Relaxed structures: Y2PtAs2

The outermost plane of Pt on both faces of a (11-20) film of Y2PtAs2 was replaced by Ni, Pd or Ag. The film has 40 atoms in its cell. They relaxed, at the in-plane lattice that an earlier step gave it.

A (11-20) film of Y2PtAs2, about 8 Å thick (on the ordered crystal's own axes), relaxed in PBEsol:
40
Lattice="13.6723 0 0 0 7.3502 0 0 0 19.3668" pbc="T T F"
As 4.799 0.887 6.262
As 11.635 6.463 6.262
As 8.123 3.646 6.459
As 1.286 3.704 6.459
Y 10.024 1.55 6.642
Pt 5.452 3.351 6.623
Pt 12.288 3.999 6.623
Y 3.188 5.8 6.642
Y 13.635 1.209 6.87
Y 6.799 6.141 6.87
Y 3.179 2.463 8.246
Y 10.016 4.888 8.246
As 11.848 2.54 8.602
As 5.012 4.81 8.602
Pt 11.544 0.047 8.66
As 8.638 0.067 8.654
As 1.802 7.283 8.654
Pt 4.708 7.303 8.66
Y 6.856 2.338 8.776
Y 0.02 5.012 8.776
Y 0.02 1.337 10.591
Y 6.856 6.013 10.591
As 1.802 3.608 10.713
Pt 4.708 3.628 10.707
As 8.638 3.742 10.713
Pt 11.544 3.722 10.707
As 5.012 1.135 10.764
As 11.848 6.215 10.764
Y 10.016 1.212 11.121
Y 3.179 6.138 11.121
Y 6.799 2.466 12.497
Y 13.635 4.884 12.497
Pt 12.288 0.324 12.743
Y 3.188 2.125 12.724
Y 10.024 5.225 12.724
Pt 5.452 7.026 12.743
As 1.286 0.029 12.907
As 8.123 7.321 12.907
As 11.635 2.788 13.105
As 4.799 4.562 13.105

A (11-20) film of Y2PtAs2, about 8 Å thick (on the ordered crystal's own axes), relaxed in r2SCAN:
40
Lattice="13.6723 0 0 0 7.3502 0 0 0 19.3668" pbc="T T F"
As 4.816 0.872 6.2
As 11.652 6.478 6.2
As 8.145 3.639 6.401
As 1.309 3.711 6.401
Y 10.023 1.533 6.616
Pt 5.399 3.379 6.598
Pt 12.235 3.971 6.598
Y 3.187 5.817 6.616
Y 13.643 1.221 6.808
Y 6.807 6.129 6.808
Y 3.183 2.467 8.247
Y 10.019 4.883 8.247
Pt 4.76 0.012 8.643
As 8.603 0.059 8.636
As 11.841 2.508 8.591
As 5.005 4.843 8.591
As 1.767 7.292 8.636
Pt 11.596 7.338 8.643
Y 6.848 2.353 8.734
Y 0.012 4.997 8.734
Y 0.012 1.322 10.632
Y 6.848 6.028 10.632
As 1.767 3.617 10.731
Pt 4.76 3.687 10.724
As 8.603 3.734 10.731
Pt 11.596 3.663 10.724
As 5.005 1.167 10.776
As 11.841 6.183 10.776
Y 10.019 1.208 11.12
Y 3.183 6.143 11.12
Y 6.807 2.454 12.559
Y 13.643 4.896 12.559
Pt 12.235 0.296 12.769
Y 3.187 2.142 12.751
Y 10.023 5.208 12.751
Pt 5.399 7.055 12.769
As 1.309 0.036 12.965
As 8.145 7.314 12.965
As 11.652 2.803 13.167
As 4.816 4.548 13.167

A (11-20) film of Y2PtAs2, about 8 Å thick (on the ordered crystal's own axes), with Ni for the outermost Pt, relaxed in PBEsol:
40
Lattice="13.6723 0 0 0 7.3502 0 0 0 19.8455" pbc="T T F"
As 4.896 0.963 6.646
As 11.732 6.387 6.646
As 8.104 3.6 6.766
As 1.268 3.751 6.766
Ni 5.71 3.224 6.947
Ni 12.546 4.126 6.947
Y 9.919 1.396 6.953
Y 3.083 5.954 6.953
Y 13.613 1.258 7.132
Y 6.777 6.093 7.132
Y 3.167 2.442 8.473
Y 10.003 4.908 8.473
As 11.761 2.689 8.676
As 4.925 4.661 8.676
As 1.745 0.003 8.943
As 8.581 7.347 8.943
Pt 11.571 0.141 8.973
Y 6.776 2.221 9.043
Y 13.612 5.13 9.043
Pt 4.735 7.209 8.973
Y 13.612 1.454 10.803
Y 6.776 5.896 10.803
Pt 4.735 3.534 10.873
As 1.745 3.678 10.902
As 8.581 3.672 10.902
Pt 11.571 3.816 10.873
As 4.925 0.986 11.17
As 11.761 6.364 11.17
Y 10.003 1.233 11.373
Y 3.167 6.117 11.373
Y 6.777 2.417 12.713
Y 13.613 4.933 12.713
Ni 12.546 0.451 12.898
Y 3.083 2.279 12.893
Y 9.919 5.071 12.893
Ni 5.71 6.899 12.898
As 1.268 0.076 13.079
As 8.104 7.275 13.079
As 11.732 2.712 13.2
As 4.896 4.638 13.2

A (11-20) film of Y2PtAs2, about 8 Å thick (on the ordered crystal's own axes), with Ni for the outermost Pt, relaxed in r2SCAN:
40
Lattice="13.6723 0 0 0 7.3502 0 0 0 19.8455" pbc="T T F"
As 4.887 0.953 6.585
As 11.723 6.398 6.585
As 8.118 3.596 6.695
As 1.282 3.754 6.695
Y 9.923 1.386 6.918
Ni 5.695 3.235 6.911
Ni 12.531 4.116 6.911
Y 3.087 5.964 6.918
Y 13.614 1.266 7.075
Y 6.778 6.085 7.075
Y 3.173 2.443 8.457
Y 10.009 4.907 8.457
As 11.761 2.672 8.661
As 4.925 4.678 8.661
As 1.721 0.003 8.916
As 8.557 7.347 8.916
Pt 11.598 0.098 8.96
Y 6.772 2.243 9.012
Y 13.608 5.107 9.012
Pt 4.762 7.252 8.96
Y 13.608 1.432 10.833
Y 6.772 5.918 10.833
Pt 4.762 3.577 10.885
As 1.721 3.678 10.93
As 8.557 3.672 10.93
Pt 11.598 3.774 10.885
As 4.925 1.003 11.184
As 11.761 6.347 11.184
Y 10.009 1.232 11.388
Y 3.173 6.119 11.388
Y 6.778 2.41 12.77
Y 13.614 4.941 12.77
Ni 12.531 0.44 12.935
Y 3.087 2.289 12.927
Y 9.923 5.061 12.927
Ni 5.695 6.91 12.935
As 1.282 0.079 13.151
As 8.118 7.271 13.151
As 11.723 2.723 13.26
As 4.887 4.628 13.26

A (11-20) film of Y2PtAs2, about 8 Å thick (on the ordered crystal's own axes), with Pd for the outermost Pt, relaxed in PBEsol:
40
Lattice="13.6723 0 0 0 7.3502 0 0 0 19.8455" pbc="T T F"
As 4.8 0.833 6.541
As 11.636 6.517 6.541
As 1.333 3.688 6.743
As 8.169 3.662 6.743
Pd 5.549 3.292 6.789
Pd 12.385 4.059 6.789
Y 9.957 1.486 6.927
Y 3.121 5.864 6.927
Y 13.634 1.22 7.121
Y 6.798 6.13 7.121
Y 3.191 2.433 8.491
Y 10.027 4.917 8.491
As 11.811 2.598 8.763
As 4.975 4.752 8.763
As 8.604 0.044 8.932
Pt 11.569 0.073 8.944
As 1.768 7.307 8.932
Pt 4.733 7.278 8.944
Y 6.813 2.302 9.004
Y 13.65 5.048 9.004
Y 13.65 1.373 10.841
Y 6.813 5.977 10.841
As 1.768 3.631 10.914
Pt 4.733 3.603 10.902
As 8.604 3.719 10.914
Pt 11.569 3.748 10.902
As 4.975 1.077 11.083
As 11.811 6.273 11.083
Y 10.027 1.242 11.355
Y 3.191 6.108 11.355
Y 6.798 2.455 12.724
Y 13.634 4.895 12.724
Y 3.121 2.189 12.919
Y 9.957 5.161 12.919
As 1.333 0.013 13.102
Pd 12.385 0.384 13.057
Pd 5.549 6.967 13.057
As 8.169 7.337 13.102
As 11.636 2.842 13.304
As 4.8 4.508 13.304

A (11-20) film of Y2PtAs2, about 8 Å thick (on the ordered crystal's own axes), with Pd for the outermost Pt, relaxed in r2SCAN:
40
Lattice="13.6723 0 0 0 7.3502 0 0 0 19.8455" pbc="T T F"
As 4.813 0.819 6.475
As 11.649 6.531 6.475
Pd 5.497 3.328 6.748
As 1.356 3.69 6.676
As 8.192 3.66 6.676
Pd 12.333 4.022 6.748
Y 9.96 1.477 6.899
Y 3.124 5.873 6.899
Y 13.638 1.231 7.059
Y 6.802 6.119 7.059
Y 3.197 2.436 8.49
Y 10.033 4.914 8.49
As 11.808 2.568 8.76
As 4.972 4.782 8.76
As 8.57 0.041 8.909
Pt 11.615 0.019 8.921
As 1.733 7.309 8.909
Pt 4.779 7.332 8.921
Y 6.808 2.328 8.959
Y 13.645 5.022 8.959
Y 13.645 1.347 10.886
As 1.733 3.634 10.937
Pt 4.779 3.657 10.924
As 8.57 3.716 10.937
Pt 11.615 3.694 10.924
Y 6.808 6.004 10.886
As 4.972 1.107 11.086
As 11.808 6.243 11.086
Y 10.033 1.239 11.356
Y 3.197 6.111 11.356
Y 6.802 2.444 12.786
Y 13.638 4.906 12.786
Y 3.124 2.198 12.947
Y 9.96 5.152 12.947
Pd 12.333 0.347 13.098
Pd 5.497 7.004 13.098
As 1.356 0.015 13.17
As 8.192 7.335 13.17
As 11.649 2.856 13.371
As 4.813 4.494 13.371

A (11-20) film of Y2PtAs2, about 8 Å thick (on the ordered crystal's own axes), with Ag for the outermost Pt, relaxed in PBEsol:
40
Lattice="13.6723 0 0 0 7.3502 0 0 0 19.8455" pbc="T T F"
As 4.792 0.777 6.521
Ag 5.593 3.227 6.467
Ag 12.429 4.123 6.467
As 11.628 6.573 6.521
As 1.372 3.669 6.729
As 8.208 3.681 6.729
Y 9.921 1.482 6.96
Y 3.085 5.868 6.96
Y 13.633 1.221 7.135
Y 6.797 6.129 7.135
Y 3.171 2.398 8.564
Y 10.007 4.952 8.564
As 11.784 2.602 8.747
As 4.948 4.748 8.747
As 8.56 0.063 8.946
Pt 11.608 0.064 8.942
As 1.724 7.287 8.946
Pt 4.772 7.286 8.942
Y 6.828 2.346 9.009
Y 13.664 5.004 9.009
Y 13.664 1.329 10.837
Y 6.828 6.021 10.837
As 1.724 3.612 10.899
Pt 4.772 3.611 10.904
As 8.56 3.738 10.899
Pt 11.608 3.739 10.904
As 4.948 1.073 11.099
As 11.784 6.278 11.099
Y 10.007 1.277 11.282
Y 3.171 6.073 11.282
Y 6.797 2.454 12.711
Y 13.633 4.896 12.711
Y 3.085 2.193 12.886
Y 9.921 5.158 12.886
As 8.208 0.006 13.116
As 1.372 7.344 13.116
As 11.628 2.898 13.325
As 4.792 4.452 13.325
Ag 12.429 0.448 13.378
Ag 5.593 6.902 13.378

A (11-20) film of Y2PtAs2, about 8 Å thick (on the ordered crystal's own axes), with Ag for the outermost Pt, relaxed in r2SCAN:
40
Lattice="13.6723 0 0 0 7.3502 0 0 0 19.8455" pbc="T T F"
Ag 5.605 3.204 6.343
Ag 12.441 4.147 6.343
As 4.768 0.757 6.428
As 11.604 6.593 6.428
As 1.39 3.657 6.68
As 8.226 3.693 6.68
Y 9.929 1.487 6.926
Y 3.093 5.863 6.926
Y 13.623 1.221 7.072
Y 6.787 6.129 7.072
Y 3.167 2.403 8.58
Y 10.003 4.947 8.58
As 11.789 2.59 8.748
As 4.953 4.76 8.748
Pt 11.644 0.013 8.895
As 8.527 0.071 8.916
As 1.69 7.279 8.916
Pt 4.808 7.338 8.895
Y 6.821 2.39 8.981
Y 13.657 4.96 8.981
Y 13.657 1.285 10.864
As 1.69 3.604 10.929
As 8.527 3.746 10.929
Y 6.821 6.065 10.864
Pt 4.808 3.662 10.951
Pt 11.644 3.688 10.951
As 4.953 1.085 11.097
As 11.789 6.265 11.097
Y 10.003 1.272 11.265
Y 3.167 6.078 11.265
Y 6.787 2.454 12.774
Y 13.623 4.896 12.774
Y 3.093 2.188 12.92
Y 9.929 5.162 12.92
As 8.226 0.018 13.165
As 1.39 7.332 13.165
As 11.604 2.918 13.417
As 4.768 4.433 13.417
Ag 12.441 0.471 13.502
Ag 5.605 6.879 13.502
